Relaxed structures from a DFT study of Sn on Se's site in free-standing monolayer SnSe (puckered)

They can include metastable forms and reference structures, such as a clean host or a free molecule. Learned potentials proposed many of the starting structures, and made any amorphous part.

A slab (Se49Sn51, charge +1, net moment 1 μB), relaxed in HSE06:
100
Lattice="20.9809 0 0 0 22.5508 0 0 0 19" pbc="T T F"
Sn 20.521 0.328 7.634
Sn 16.572 0.064 7.872
Se 18.9 2.699 7.856
Sn 16.623 4.656 7.974
Sn 16.832 9.058 8.033
Sn 16.793 13.567 8.049
Sn 16.773 18.088 8.047
Se 18.745 20.8 7.988
Sn 12.475 0.027 8.056
Sn 0.154 4.604 8.068
Sn 8.351 4.565 8.141
Sn 12.469 4.594 8.055
Sn 0.02 9.072 8.084
Sn 4.213 9.088 8.128
Sn 8.373 9.105 8.126
Sn 12.576 9.065 8.104
Sn 0.004 13.571 8.103
Sn 8.418 13.552 8.147
Sn 12.618 13.591 8.089
Sn 0.039 18.085 8.134
Sn 12.553 18.075 8.095
Sn 8.314 0.027 8.209
Se 14.597 2.745 8.171
Sn 4.213 4.548 8.207
Se 14.752 7.109 8.221
Se 18.907 7.181 8.243
Sn 4.187 13.579 8.154
Sn 8.368 18.105 8.172
Se 14.598 20.707 8.224
Se 10.437 2.689 8.333
Se 2.12 7.191 8.311
Se 6.301 7.219 8.343
Se 10.483 7.228 8.293
Se 2.098 11.7 8.328
Se 6.3 11.704 8.337
Se 10.547 11.659 8.291
Se 14.691 11.715 8.259
Se 18.888 11.686 8.267
Se 10.45 16.221 8.334
Se 14.683 16.216 8.264
Se 18.919 16.253 8.286
Sn 4.194 18.092 8.273
Se 10.429 20.694 8.344
Sn 4.152 0.128 8.363
Se 6.296 2.678 8.447
Se 2.101 16.196 8.379
Se 6.258 16.215 8.352
Se 6.223 20.728 8.497
Se 2.137 2.677 8.577
Se 1.913 21.039 8.802
Sn 0.387 0.175 10.456
Se 16.743 0.511 10.535
Sn 18.791 2.35 10.475
Se 12.567 0.435 10.714
Se 16.931 4.727 10.659
Se 12.597 4.972 10.733
Se 20.973 4.955 10.722
Se 16.784 9.438 10.696
Se 16.786 13.952 10.713
Se 16.841 18.562 10.701
Sn 18.94 20.522 10.664
Sn 14.617 2.352 10.845
Se 8.416 4.998 10.799
Se 12.681 9.372 10.772
Se 20.961 9.424 10.755
Se 4.188 9.452 10.799
Se 8.427 9.472 10.802
Se 4.184 13.937 10.833
Se 8.425 13.911 10.809
Se 20.945 13.933 10.775
Se 12.623 13.973 10.759
Se 12.613 18.461 10.766
Se 20.889 18.474 10.808
Se 8.411 0.423 10.875
Se 4.228 4.999 10.857
Sn 14.693 6.78 10.881
Sn 18.908 6.783 10.91
Sn 14.734 11.319 10.931
Sn 18.872 11.312 10.939
Sn 14.711 15.854 10.932
Se 8.4 18.442 10.851
Sn 14.688 20.354 10.905
Se 4.291 0.518 11.028
Sn 10.485 2.3 11.004
Sn 2.098 6.847 10.987
Sn 6.316 6.87 11.021
Sn 10.487 6.865 10.971
Sn 2.073 11.306 10.994
Sn 6.298 11.33 11.007
Sn 10.542 11.305 10.962
Sn 2.072 15.777 11.04
Sn 6.291 15.805 11.026
Sn 10.509 15.812 10.999
Sn 18.863 15.827 10.962
Se 4.22 18.356 10.95
Sn 10.504 20.324 11.015
Sn 6.379 2.36 11.134
Sn 6.308 20.281 11.145
Sn 2.26 2.355 11.282
Sn 2.046 20.152 11.366

A slab (Se49Sn51, charge +1, net moment 1 μB), relaxed in HSE06:
100
Lattice="20.9809 0 0 0 22.5508 0 0 0 19" pbc="T T F"
Sn 20.934 22.399 7.559
Sn 16.727 0.05 7.79
Sn 0.013 17.982 7.764
Sn 16.77 18.035 7.849
Se 18.817 20.625 7.82
Sn 12.558 0.052 7.898
Sn 12.587 4.55 7.932
Sn 16.756 4.634 7.907
Sn 16.815 9.035 7.929
Sn 0.007 13.522 7.897
Sn 4.203 13.533 7.93
Sn 12.57 13.527 7.913
Sn 16.777 13.54 7.89
Sn 4.214 18.06 7.894
Sn 8.391 18.071 7.909
Sn 12.574 18.06 7.881
Se 2.153 20.685 7.909
Sn 4.186 0.14 8.041
Sn 8.383 0.053 7.97
Se 18.86 2.764 7.994
Sn 8.439 4.582 8.037
Sn 8.417 9.042 8.009
Sn 4.152 9.051 8.02
Sn 12.605 9.075 7.977
Sn 20.972 9.059 7.993
Sn 8.369 13.552 7.955
Se 18.875 16.16 8.031
Se 14.684 2.689 8.075
Sn 0.072 4.474 8.103
Se 14.692 7.183 8.148
Se 10.445 11.619 8.123
Se 14.665 11.673 8.113
Se 18.878 11.675 8.126
Se 2.127 16.166 8.067
Se 6.301 16.178 8.115
Se 10.48 16.204 8.112
Se 14.658 16.169 8.087
Se 10.463 20.723 8.114
Se 14.679 20.731 8.054
Se 10.501 2.675 8.185
Sn 4.329 4.725 8.211
Se 6.188 7.04 8.202
Se 18.9 7.149 8.195
Se 10.49 7.195 8.185
Se 2.108 11.65 8.153
Se 6.304 11.673 8.18
Se 6.255 20.774 8.187
Se 6.298 2.761 8.283
Se 2.087 7.207 8.27
Se 1.759 2.313 8.799
Sn 0.247 0.581 10.431
Se 20.966 18.441 10.422
Se 16.802 0.426 10.47
Se 12.619 18.472 10.546
Se 16.852 18.5 10.52
Sn 18.933 20.363 10.473
Se 8.423 0.411 10.648
Se 12.605 0.391 10.572
Sn 18.777 2.345 10.609
Se 12.618 4.921 10.609
Se 16.809 4.872 10.61
Se 12.601 9.442 10.646
Se 16.772 9.458 10.588
Se 4.193 13.944 10.596
Se 12.56 13.918 10.578
Se 20.976 13.942 10.556
Se 8.396 13.964 10.62
Se 16.774 13.955 10.555
Se 8.4 18.432 10.577
Se 4.154 18.472 10.572
Sn 2.046 20.33 10.558
Sn 14.682 2.286 10.738
Se 8.43 4.947 10.708
Se 20.931 4.963 10.742
Se 4.198 9.449 10.683
Se 8.365 9.391 10.66
Se 20.956 9.459 10.657
Sn 2.094 15.814 10.747
Sn 18.884 15.826 10.714
Sn 14.701 20.348 10.728
Se 4.289 0.363 10.759
Sn 10.53 2.278 10.847
Sn 14.707 6.782 10.809
Sn 2.084 11.333 10.833
Sn 10.494 11.293 10.802
Sn 14.698 11.334 10.794
Sn 18.858 11.335 10.806
Sn 6.289 15.83 10.785
Sn 10.48 15.834 10.786
Sn 14.662 15.798 10.752
Sn 6.299 20.304 10.84
Sn 10.503 20.314 10.78
Sn 6.378 2.274 10.939
Se 4.184 4.987 10.851
Sn 6.334 6.838 10.911
Sn 10.533 6.81 10.862
Sn 18.866 6.82 10.874
Sn 2.045 6.861 10.946
Sn 6.287 11.317 10.851
Sn 2.423 2.293 11.441

A slab (Se49Sn51), relaxed in HSE06:
100
Lattice="20.9809 0 0 0 22.5508 0 0 0 19" pbc="T T F"
Sn 0.001 22.372 7.67
Sn 0 17.96 7.846
Se 2.13 20.652 7.903
Se 18.852 20.653 7.902
Sn 4.235 0.104 8.032
Sn 16.746 0.104 8.03
Sn 0 13.506 8.04
Sn 4.209 13.51 8.044
Sn 16.772 13.51 8.044
Sn 4.199 18.055 7.997
Sn 8.396 18.062 8.006
Sn 12.586 18.063 8.006
Sn 16.782 18.055 7.997
Sn 8.4 0.059 8.072
Sn 12.581 0.059 8.072
Sn 4.187 9.025 8.147
Sn 8.396 9.021 8.118
Sn 12.584 9.022 8.118
Sn 16.794 9.025 8.146
Sn 8.391 13.559 8.069
Sn 12.59 13.559 8.068
Se 2.121 16.148 8.146
Se 18.861 16.148 8.146
Sn 4.11 4.52 8.234
Sn 8.372 4.549 8.154
Sn 12.609 4.549 8.153
Sn 16.87 4.522 8.231
Sn 0 9.013 8.17
Se 6.286 16.198 8.218
Se 10.491 16.188 8.205
Se 14.696 16.199 8.218
Se 6.29 20.742 8.213
Se 10.491 20.726 8.23
Se 14.692 20.743 8.212
Se 6.252 2.662 8.34
Se 10.491 2.687 8.301
Se 14.729 2.662 8.339
Sn 0 4.506 8.332
Se 10.49 7.121 8.33
Se 6.302 7.168 8.329
Se 14.678 7.169 8.329
Se 2.104 11.651 8.279
Se 6.316 11.656 8.281
Se 10.491 11.706 8.273
Se 14.666 11.656 8.28
Se 18.877 11.651 8.278
Se 2.096 7.157 8.418
Se 18.885 7.157 8.418
Se 2.056 2.637 8.662
Se 18.924 2.639 8.658
Sn 0.001 0.533 10.511
Se 0 18.432 10.492
Sn 1.981 20.417 10.54
Sn 19.001 20.417 10.538
Se 4.241 0.262 10.728
Se 16.742 0.264 10.726
Se 8.402 0.388 10.747
Se 12.58 0.388 10.746
Se 0 13.954 10.69
Se 4.197 13.955 10.698
Se 8.381 13.989 10.729
Se 12.601 13.989 10.729
Se 16.785 13.955 10.698
Se 8.387 18.433 10.664
Se 12.596 18.434 10.664
Se 4.093 18.527 10.665
Se 16.889 18.528 10.665
Se 8.38 4.885 10.821
Se 12.601 4.885 10.82
Se 8.416 9.449 10.776
Se 12.565 9.449 10.775
Se 0 9.461 10.821
Se 4.215 9.458 10.803
Se 16.766 9.459 10.802
Sn 2.1 15.834 10.828
Sn 18.882 15.834 10.828
Se 4.232 4.969 10.868
Se 16.748 4.969 10.865
Sn 10.49 11.33 10.942
Sn 6.284 15.845 10.885
Sn 14.698 15.845 10.885
Sn 10.491 15.866 10.884
Sn 6.265 20.323 10.881
Sn 10.491 20.295 10.887
Sn 14.717 20.324 10.88
Sn 6.291 2.21 10.988
Sn 14.691 2.21 10.987
Sn 10.491 2.284 10.96
Se 0 4.943 10.971
Sn 10.491 6.749 10.997
Sn 6.303 6.815 11.006
Sn 14.678 6.816 11.005
Sn 2.107 11.328 10.957
Sn 6.315 11.321 10.953
Sn 14.666 11.321 10.952
Sn 18.874 11.328 10.956
Sn 2.102 6.804 11.096
Sn 18.878 6.804 11.095
Sn 2.285 2.16 11.33
Sn 18.698 2.162 11.326

A slab (Se49Sn51), relaxed in HSE06:
100
Lattice="20.9809 0 0 0 22.5508 0 0 0 19" pbc="T T F"
Sn 0.051 22.388 7.564
Sn 0.016 17.99 7.747
Se 18.88 20.691 7.786
Sn 12.583 0.087 7.945
Sn 16.758 0.133 7.883
Sn 0.008 13.527 7.915
Sn 4.207 13.533 7.929
Sn 16.777 13.524 7.907
Sn 8.379 13.571 7.938
Sn 12.579 13.554 7.924
Sn 4.23 18.05 7.878
Sn 8.422 18.057 7.883
Sn 12.61 18.09 7.89
Sn 16.804 18.09 7.874
Se 2.175 20.634 7.852
Sn 4.24 0.081 7.987
Sn 8.403 0.064 7.987
Sn 12.585 4.565 8.012
Sn 16.802 4.604 8.019
Sn 8.345 8.997 8.003
Sn 16.784 9.049 7.992
Sn 12.549 9.059 7.981
Se 2.124 16.167 8.037
Se 18.867 16.174 8.025
Sn 8.352 4.569 8.08
Sn 0 9.026 8.05
Sn 4.164 9.023 8.056
Se 10.48 11.704 8.133
Se 14.666 11.659 8.126
Se 18.883 11.669 8.141
Se 6.326 16.181 8.085
Se 10.525 16.199 8.077
Se 14.718 16.232 8.099
Se 6.306 20.741 8.144
Se 10.492 20.745 8.12
Se 14.7 20.775 8.073
Se 10.475 2.703 8.2
Se 14.699 2.688 8.176
Sn 20.977 4.511 8.238
Se 6.241 7.116 8.245
Se 10.45 7.137 8.208
Se 14.647 7.223 8.179
Se 2.105 11.667 8.163
Se 6.303 11.674 8.168
Se 6.223 2.684 8.306
Sn 4.041 4.448 8.27
Se 2.092 7.164 8.332
Se 18.889 7.168 8.274
Se 18.852 2.743 8.36
Se 1.923 2.502 8.768
Sn 0.109 0.578 10.405
Se 20.975 18.451 10.395
Sn 19.03 20.442 10.418
Se 8.435 18.409 10.545
Se 4.171 18.455 10.544
Se 12.634 18.47 10.548
Se 16.923 18.588 10.542
Sn 2.03 20.414 10.506
Se 16.785 0.346 10.565
Se 12.598 0.407 10.619
Se 12.548 9.471 10.64
Se 16.76 9.479 10.646
Se 4.198 13.976 10.584
Se 8.403 13.993 10.598
Se 12.614 13.979 10.585
Se 16.784 13.96 10.562
Se 20.978 13.971 10.565
Se 4.294 0.233 10.7
Se 8.425 0.402 10.663
Se 8.373 4.905 10.746
Se 12.589 4.923 10.677
Se 16.714 5.003 10.674
Se 4.203 9.476 10.708
Se 8.386 9.45 10.653
Se 20.971 9.481 10.7
Sn 2.108 15.85 10.717
Sn 18.888 15.849 10.705
Sn 14.745 20.385 10.742
Sn 14.719 2.249 10.828
Sn 6.302 11.34 10.84
Sn 10.466 11.342 10.804
Sn 14.659 11.34 10.801
Sn 2.094 11.352 10.841
Sn 18.863 11.351 10.82
Sn 14.699 15.839 10.758
Sn 6.294 15.866 10.758
Sn 10.5 15.862 10.754
Sn 6.303 20.257 10.804
Sn 10.524 20.303 10.775
Sn 6.331 2.208 10.949
Sn 10.515 2.297 10.857
Se 4.185 4.968 10.871
Se 20.918 4.968 10.873
Sn 6.284 6.819 10.927
Sn 10.487 6.78 10.879
Sn 14.658 6.856 10.855
Sn 18.779 2.301 11.026
Sn 2.053 6.828 11.01
Sn 18.83 6.839 10.955
Sn 2.372 2.072 11.436

A slab (Se49Sn51, charge -1, net moment 1 μB), relaxed in HSE06:
100
Lattice="20.9809 0 0 0 22.5508 0 0 0 19" pbc="T T F"
Sn 4.202 0.029 7.736
Sn 8.387 0.023 7.731
Sn 12.588 0.009 7.737
Sn 4.166 4.513 7.742
Sn 8.382 4.545 7.727
Sn 12.595 4.54 7.729
Sn 4.184 9.034 7.708
Sn 12.607 9.047 7.725
Sn 16.802 9.035 7.728
Sn 20.973 9.022 7.725
Sn 8.403 9.068 7.697
Sn 8.385 13.54 7.7
Sn 4.182 13.555 7.702
Sn 12.601 13.577 7.7
Sn 16.788 13.581 7.712
Sn 20.974 13.573 7.719
Sn 12.573 18.02 7.695
Sn 8.381 18.055 7.711
Sn 20.972 18.098 7.707
Sn 16.782 22.513 7.72
Sn 0.02 4.459 7.75
Sn 16.814 4.494 7.763
Se 14.647 16.156 7.844
Sn 4.177 18.109 7.761
Sn 16.791 18.109 7.761
Se 2.114 20.704 7.789
Se 18.854 20.666 7.839
Se 2.105 2.611 7.917
Se 18.885 2.583 7.869
Se 6.294 2.667 7.923
Se 10.489 2.673 7.905
Se 14.685 2.658 7.907
Se 2.078 7.151 7.909
Se 6.299 7.194 7.865
Se 10.509 7.181 7.893
Se 14.708 7.156 7.909
Se 18.883 7.155 7.924
Se 2.086 11.687 7.887
Se 6.269 11.664 7.871
Se 10.479 11.668 7.852
Se 14.709 11.698 7.886
Se 18.883 11.694 7.893
Se 2.096 16.211 7.888
Se 6.278 16.2 7.876
Se 10.459 16.155 7.875
Se 18.895 16.215 7.886
Se 6.306 20.689 7.909
Se 10.481 20.703 7.905
Se 14.654 20.659 7.917
Sn 0.02 0.07 8.231
Se 4.238 0.349 10.412
Se 8.399 0.409 10.391
Se 12.572 0.413 10.392
Se 16.745 0.371 10.398
Se 8.396 4.946 10.38
Se 12.599 4.923 10.392
Se 16.81 4.871 10.428
Se 20.978 4.862 10.412
Se 4.228 4.964 10.39
Se 4.182 9.421 10.368
Se 8.4 9.445 10.354
Se 16.788 9.44 10.383
Se 20.974 9.439 10.383
Se 12.605 9.452 10.376
Se 0.002 13.947 10.377
Se 4.186 13.944 10.363
Se 8.359 13.91 10.358
Se 12.565 13.901 10.351
Se 16.801 13.977 10.371
Se 16.681 18.305 10.414
Se 4.196 18.44 10.43
Se 8.393 18.422 10.375
Se 12.543 18.392 10.364
Se 0.023 18.466 10.374
Sn 2.015 20.385 10.431
Sn 18.9 2.088 10.514
Sn 6.288 6.839 10.536
Sn 2.09 11.304 10.55
Sn 6.297 11.294 10.536
Sn 14.691 11.327 10.549
Sn 10.512 11.352 10.523
Sn 2.097 15.829 10.549
Sn 6.27 15.829 10.536
Sn 10.49 15.753 10.54
Sn 18.881 15.846 10.549
Sn 14.735 15.905 10.525
Sn 19.025 20.485 10.526
Sn 2.15 2.223 10.639
Sn 6.28 2.255 10.584
Sn 10.486 2.291 10.568
Sn 14.673 2.273 10.566
Sn 18.911 6.739 10.586
Sn 2.091 6.759 10.575
Sn 10.49 6.805 10.556
Sn 14.725 6.77 10.57
Sn 18.883 11.314 10.555
Sn 14.68 20.21 10.578
Sn 6.286 20.299 10.575
Sn 10.476 20.293 10.562
Sn 0.086 0.179 11.305

A slab (Se49Sn51, charge -1, net moment 1 μB), relaxed in HSE06:
100
Lattice="20.9809 0 0 0 22.5508 0 0 0 19" pbc="T T F"
Sn 0.004 22.437 7.801
Sn 8.4 9.055 7.948
Sn 0.004 13.563 7.941
Sn 4.193 13.552 7.921
Sn 8.385 13.563 7.902
Sn 12.604 13.559 7.902
Sn 16.796 13.55 7.923
Sn 8.406 18.048 7.892
Sn 0.002 18.069 7.904
Sn 4.215 18.081 7.937
Sn 12.586 18.052 7.896
Sn 16.772 18.081 7.939
Sn 4.219 0.059 8.024
Sn 8.395 0.054 7.994
Sn 12.593 0.053 7.994
Sn 16.767 0.064 8.025
Sn 8.374 4.553 8.025
Sn 12.614 4.551 8.025
Sn 0.005 9.011 8.018
Sn 4.182 9.032 7.996
Sn 16.807 9.03 7.995
Sn 12.589 9.057 7.951
Se 2.14 20.66 8.044
Se 18.85 20.668 8.035
Sn 4.132 4.506 8.08
Sn 16.855 4.512 8.082
Se 2.096 11.687 8.138
Se 6.277 11.677 8.106
Se 10.496 11.696 8.082
Se 14.713 11.673 8.107
Se 18.894 11.687 8.137
Se 2.1 16.208 8.087
Se 6.321 16.177 8.062
Se 10.497 16.167 8.053
Se 14.67 16.181 8.065
Se 18.887 16.206 8.089
Se 6.313 20.721 8.146
Se 10.494 20.732 8.135
Se 14.677 20.721 8.145
Se 6.279 2.666 8.241
Se 10.494 2.696 8.191
Se 14.71 2.667 8.244
Sn 0.005 4.453 8.209
Se 6.305 7.198 8.171
Se 10.494 7.167 8.164
Se 14.685 7.198 8.169
Se 2.088 7.153 8.256
Se 18.903 7.15 8.259
Se 2.113 2.634 8.527
Se 18.878 2.635 8.505
Se 4.204 9.471 10.646
Se 8.409 9.487 10.598
Se 12.58 9.485 10.601
Se 16.787 9.467 10.645
Se 8.388 13.947 10.554
Se 12.604 13.945 10.554
Se 0.003 13.97 10.594
Se 4.197 13.975 10.577
Se 16.791 13.973 10.578
Se 4.228 18.4 10.592
Se 8.423 18.398 10.555
Se 12.569 18.403 10.558
Se 16.766 18.405 10.595
Se 0 18.455 10.568
Se 4.282 0.292 10.706
Se 16.71 0.296 10.706
Sn 0.003 0.381 10.662
Se 8.418 0.409 10.661
Se 12.571 0.406 10.661
Se 8.396 4.943 10.679
Se 12.594 4.945 10.678
Se 4.247 5.002 10.712
Se 16.742 4.996 10.715
Se 0.004 9.475 10.667
Sn 10.495 15.801 10.728
Sn 6.275 15.881 10.736
Sn 14.713 15.878 10.739
Sn 1.955 20.452 10.705
Sn 19.029 20.452 10.694
Se 0.005 4.933 10.838
Sn 10.495 6.811 10.831
Sn 6.307 6.855 10.845
Sn 14.682 6.857 10.843
Sn 2.104 11.343 10.807
Sn 6.312 11.346 10.776
Sn 14.677 11.342 10.777
Sn 18.885 11.342 10.806
Sn 10.494 11.383 10.754
Sn 2.113 15.851 10.754
Sn 18.874 15.853 10.756
Sn 6.284 20.25 10.803
Sn 10.496 20.282 10.783
Sn 14.711 20.258 10.804
Sn 6.303 2.235 10.894
Sn 14.688 2.233 10.896
Sn 10.495 2.299 10.85
Sn 2.107 6.805 10.93
Sn 18.88 6.802 10.933
Sn 2.239 2.172 11.199
Sn 18.755 2.189 11.178

A slab (Se49Sn51, charge -2), relaxed in HSE06:
100
Lattice="20.9809 0 0 0 22.5508 0 0 0 19" pbc="T T F"
Sn 0 22.373 7.744
Sn 8.373 13.556 8.027
Sn 12.609 13.555 8.026
Sn 8.365 4.536 8.139
Sn 12.616 4.536 8.139
Sn 0 9.016 8.148
Sn 4.173 9.03 8.116
Sn 16.809 9.03 8.115
Sn 8.392 9.076 8.059
Sn 12.589 9.076 8.059
Sn 0 13.603 8.129
Sn 4.176 13.59 8.092
Sn 16.805 13.59 8.091
Sn 8.396 18.024 8.056
Sn 12.586 18.025 8.056
Sn 4.182 18.109 8.14
Sn 16.799 18.109 8.139
Sn 8.377 0.032 8.157
Sn 12.604 0.033 8.157
Sn 4.134 4.489 8.18
Sn 16.847 4.489 8.179
Se 6.241 11.688 8.223
Se 10.491 11.663 8.171
Se 14.74 11.688 8.223
Se 10.491 16.144 8.199
Se 6.33 16.156 8.207
Se 14.652 16.157 8.206
Sn 0 18.153 8.214
Sn 4.167 22.535 8.233
Sn 16.815 22.535 8.232
Se 10.491 2.683 8.318
Sn 0 4.411 8.302
Se 6.291 7.201 8.277
Se 10.491 7.196 8.255
Se 14.69 7.2 8.276
Se 2.084 11.71 8.285
Se 18.897 11.71 8.285
Se 2.074 16.234 8.314
Se 18.907 16.234 8.313
Se 6.313 20.687 8.332
Se 10.491 20.729 8.292
Se 14.669 20.688 8.331
Se 6.285 2.659 8.373
Se 14.697 2.659 8.372
Se 2.075 7.15 8.36
Se 18.907 7.15 8.359
Se 2.137 20.628 8.49
Se 18.845 20.629 8.49
Se 2.126 2.616 8.585
Se 18.856 2.616 8.586
Sn 0 0.293 10.559
Se 8.392 9.488 10.703
Se 12.589 9.488 10.703
Se 8.397 13.883 10.671
Se 12.585 13.884 10.67
Se 4.194 13.978 10.747
Se 16.787 13.978 10.747
Se 8.439 18.382 10.718
Se 12.543 18.382 10.718
Se 8.415 0.416 10.815
Se 12.566 0.416 10.814
Se 4.238 4.986 10.813
Se 8.401 4.971 10.782
Se 12.58 4.971 10.781
Se 16.744 4.985 10.812
Se 0 9.47 10.797
Se 4.19 9.46 10.763
Se 16.791 9.46 10.763
Sn 10.491 11.415 10.846
Se 0 13.966 10.786
Se 4.31 18.301 10.785
Se 16.672 18.302 10.785
Se 4.301 0.326 10.888
Se 16.68 0.326 10.887
Se 0 4.915 10.929
Sn 10.491 6.845 10.92
Sn 6.293 6.856 10.944
Sn 14.688 6.856 10.943
Sn 2.098 11.338 10.943
Sn 6.307 11.344 10.889
Sn 14.674 11.343 10.888
Sn 18.883 11.338 10.943
Sn 10.491 15.72 10.865
Sn 6.246 15.917 10.884
Sn 14.735 15.917 10.884
Se 0 18.426 10.895
Sn 10.491 20.276 10.934
Sn 6.294 2.255 11.032
Sn 10.491 2.298 10.979
Sn 14.688 2.255 11.032
Sn 2.102 6.78 11.027
Sn 18.879 6.78 11.027
Sn 2.112 15.856 10.968
Sn 18.869 15.856 10.968
Sn 6.292 20.206 10.983
Sn 14.69 20.207 10.982
Sn 1.858 20.505 11.178
Sn 19.123 20.504 11.178
Sn 2.152 2.13 11.255
Sn 18.829 2.13 11.256

A slab (Se49Sn51, charge +2), relaxed in rev-vdW-DF2:
100
Lattice="21.3365 0 0 0 21.9672 0 0 0 19" pbc="T T F"
Sn 20.105 0.363 7.307
Sn 16.825 0.117 8.6
Sn 16.917 4.582 8.636
Sn 17.054 17.656 8.647
Sn 4.425 0.134 8.709
Sn 12.714 0.091 8.721
Sn 0.05 4.587 8.696
Sn 0.007 8.904 8.749
Sn 0.02 17.679 8.694
Se 19.059 20.2 8.749
Sn 8.56 0.09 8.784
Se 2.131 2.514 8.837
Se 14.856 2.615 8.848
Se 19.211 2.593 8.781
Sn 8.57 4.533 8.792
Sn 12.726 4.547 8.756
Sn 4.403 4.591 8.838
Sn 4.243 8.922 8.802
Sn 8.534 8.927 8.846
Sn 12.785 8.929 8.825
Sn 17.108 8.906 8.754
Sn 0.006 13.28 8.752
Sn 4.253 13.277 8.796
Sn 8.518 13.277 8.845
Sn 12.838 13.275 8.819
Sn 17.086 13.277 8.753
Sn 8.557 17.644 8.801
Sn 12.772 17.645 8.778
Sn 4.309 17.657 8.824
Se 6.44 2.607 8.943
Se 10.656 2.577 8.948
Se 14.982 6.913 8.911
Se 19.214 6.943 8.872
Se 2.143 6.956 8.927
Se 2.133 11.335 8.937
Se 14.94 11.345 8.93
Se 19.211 11.342 8.904
Se 14.933 15.73 8.927
Se 2.145 15.761 8.908
Se 19.219 15.764 8.852
Se 10.645 20.098 8.931
Se 14.843 20.104 8.853
Se 2.201 20.232 8.863
Se 6.349 6.912 8.967
Se 10.656 7.008 8.956
Se 10.682 11.279 8.955
Se 6.396 11.351 8.968
Se 6.401 15.706 8.964
Se 10.657 15.704 8.974
Se 6.438 20.117 8.958
Sn 0.528 0.315 9.621
Se 17.003 0.428 11.307
Se 4.323 0.407 11.436
Se 12.786 0.35 11.439
Se 17.196 4.603 11.38
Se 0 4.751 11.404
Se 21.33 18.007 11.398
Se 17.173 18.062 11.368
Se 8.554 0.356 11.503
Sn 19.018 2.408 11.51
Se 8.54 4.782 11.517
Se 12.789 4.8 11.484
Se 4.245 9.147 11.52
Se 17.093 9.145 11.469
Se 21.326 9.131 11.472
Se 4.242 13.549 11.518
Se 12.826 13.533 11.538
Se 17.091 13.559 11.469
Se 21.328 13.561 11.464
Se 4.258 17.947 11.543
Se 8.537 17.916 11.522
Se 12.818 17.929 11.494
Sn 19.225 19.973 11.49
Sn 2.265 2.346 11.557
Sn 14.858 2.329 11.573
Se 4.206 4.688 11.558
Sn 2.099 6.71 11.648
Sn 19.244 6.692 11.587
Sn 14.855 6.75 11.616
Se 8.498 9.138 11.567
Se 12.877 9.102 11.552
Sn 19.209 11.092 11.629
Se 8.555 13.505 11.564
Sn 2.109 15.491 11.634
Sn 14.947 15.463 11.643
Sn 19.223 15.52 11.58
Sn 2.205 19.895 11.581
Sn 14.914 19.896 11.58
Sn 6.461 2.317 11.668
Sn 10.666 2.287 11.664
Sn 6.414 6.697 11.687
Sn 10.65 6.72 11.682
Sn 2.112 11.083 11.658
Sn 6.349 11.096 11.689
Sn 10.651 11.069 11.67
Sn 15.005 11.094 11.654
Sn 6.397 15.443 11.687
Sn 10.685 15.467 11.693
Sn 10.676 19.849 11.66
Sn 6.451 19.865 11.679

A slab (Se49Sn51, charge +1, net moment 1 μB), relaxed in r2SCAN+rVV10:
100
Lattice="20.8404 0 0 0 22.4615 0 0 0 19" pbc="T T F"
Sn 20.826 22.352 7.522
Sn 16.597 0.115 7.791
Sn 0.016 17.901 7.763
Se 18.726 20.619 7.8
Sn 12.466 0.065 7.909
Sn 16.643 4.617 7.945
Sn 0.006 13.46 7.928
Sn 16.659 13.466 7.927
Sn 4.186 17.987 7.914
Sn 8.343 18.001 7.934
Sn 12.508 18.007 7.915
Sn 16.678 17.995 7.88
Se 2.128 20.597 7.906
Sn 4.187 0.126 8.019
Sn 8.332 0.051 7.985
Sn 12.469 4.551 7.97
Sn 0.009 9.007 8.034
Sn 8.293 8.962 8.024
Sn 12.48 9.016 8.025
Sn 16.689 9.006 7.975
Sn 4.182 13.471 7.965
Sn 8.331 13.508 8.007
Sn 12.496 13.492 7.964
Se 18.751 2.75 8.088
Sn 0.051 4.533 8.125
Sn 8.313 4.559 8.068
Sn 4.154 9.006 8.06
Se 2.113 16.1 8.14
Se 18.743 16.102 8.111
Se 14.586 20.678 8.115
Se 14.582 2.69 8.159
Se 14.584 7.149 8.239
Se 10.415 11.624 8.241
Se 14.561 11.613 8.222
Se 18.754 11.614 8.222
Se 6.257 16.122 8.207
Se 10.427 16.148 8.204
Se 14.606 16.151 8.191
Se 10.402 20.639 8.197
Se 6.224 20.678 8.248
Se 10.402 2.682 8.263
Sn 4.082 4.477 8.255
Se 6.19 7.067 8.308
Se 10.396 7.122 8.282
Se 18.771 7.125 8.301
Se 2.093 11.61 8.252
Se 6.274 11.624 8.278
Se 6.205 2.689 8.372
Se 2.092 7.155 8.371
Se 1.906 2.488 8.782
Sn 0.235 0.554 10.39
Se 20.821 18.392 10.417
Sn 18.883 20.388 10.442
Se 16.687 0.425 10.48
Se 16.812 18.536 10.545
Se 12.511 0.403 10.584
Se 16.697 4.852 10.648
Se 16.656 9.418 10.635
Se 4.164 13.897 10.629
Se 12.518 13.919 10.631
Se 16.671 13.891 10.589
Se 20.831 13.897 10.585
Se 4.099 18.428 10.592
Se 8.345 18.37 10.602
Se 12.559 18.411 10.577
Sn 2.011 20.288 10.552
Se 4.222 0.327 10.744
Se 8.364 0.395 10.666
Sn 18.663 2.331 10.706
Se 8.336 4.892 10.74
Se 12.525 4.89 10.652
Se 4.173 9.417 10.726
Se 8.332 9.375 10.685
Se 12.505 9.381 10.694
Se 20.823 9.414 10.695
Se 8.347 13.929 10.673
Sn 14.571 2.284 10.821
Se 20.793 4.928 10.782
Sn 2.08 15.758 10.826
Sn 18.755 15.766 10.797
Sn 14.624 20.313 10.794
Sn 10.441 2.276 10.924
Se 4.157 4.95 10.871
Sn 14.595 6.753 10.901
Sn 10.417 11.247 10.913
Sn 2.077 11.286 10.933
Sn 14.585 11.274 10.901
Sn 18.735 11.284 10.905
Sn 6.249 15.777 10.878
Sn 10.429 15.798 10.883
Sn 14.597 15.764 10.856
Sn 6.255 20.233 10.91
Sn 10.444 20.236 10.866
Sn 6.31 2.223 11.025
Sn 2.045 6.816 11.047
Sn 6.266 6.797 10.999
Sn 10.425 6.755 10.957
Sn 18.739 6.789 10.982
Sn 6.262 11.271 10.953
Sn 2.361 2.247 11.478
